Relaxed structures: Sc3AuO6

In Sc3AuO6, a fraction x of the Sc atoms was replaced by In. Every composition used one cell of 10 atoms with 3 of these sites, and the atoms and the lattice relaxed.

Sc3AuO6 (P-1), relaxed in r2SCAN:
{"group": "P-1", "cell": {"a": 3.272, "b": 5.285, "c": 6.784, "alpha": 88.45, "beta": 77.8, "gamma": 89.0}, "sites": [["Au", "1a", 0, 0, 0], ["O", "2i", 0.1228, 0.1981, 0.2253], ["O", "2i", 0.1734, 0.6671, 0.1031], ["O", "2i", 0.4716, 0.2553, 0.5413], ["Sc", "1b", 0, 0, 0.5], ["Sc", "2i", 0.386, 0.5293, 0.7581]]}

Sc2InAuO6 (P-1), relaxed in PBEsol:
{"group": "P-1", "cell": {"a": 3.307, "b": 5.319, "c": 6.784, "alpha": 88.75, "beta": 77.46, "gamma": 88.39}, "sites": [["Au", "1a", 0, 0, 0], ["In", "1b", 0, 0, 0.5], ["O", "2i", 0.1254, 0.2039, 0.2205], ["O", "2i", 0.1707, 0.6671, 0.1013], ["O", "2i", 0.466, 0.2635, 0.5404], ["Sc", "2i", 0.3849, 0.5257, 0.7627]]}

ScIn2AuO6 (P-1), relaxed in PBEsol:
{"group": "P-1", "cell": {"a": 3.302, "b": 5.36, "c": 6.947, "alpha": 88.7, "beta": 78.81, "gamma": 89.51}, "sites": [["Au", "1a", 0, 0, 0], ["In", "2i", 0.3837, 0.5272, 0.7607], ["O", "2i", 0.1137, 0.1902, 0.2269], ["O", "2i", 0.1788, 0.6712, 0.0926], ["O", "2i", 0.472, 0.2466, 0.5428], ["Sc", "1b", 0, 0, 0.5]]}

In3AuO6 (P-1), relaxed in PBEsol:
{"group": "P-1", "cell": {"a": 3.352, "b": 5.412, "c": 6.955, "alpha": 88.38, "beta": 78.41, "gamma": 88.89}, "sites": [["Au", "1a", 0, 0, 0], ["In", "1b", 0, 0, 0.5], ["In", "2i", 0.3831, 0.5275, 0.7625], ["O", "2i", 0.1168, 0.1941, 0.2214], ["O", "2i", 0.176, 0.6715, 0.0933], ["O", "2i", 0.4716, 0.2553, 0.5394]]}
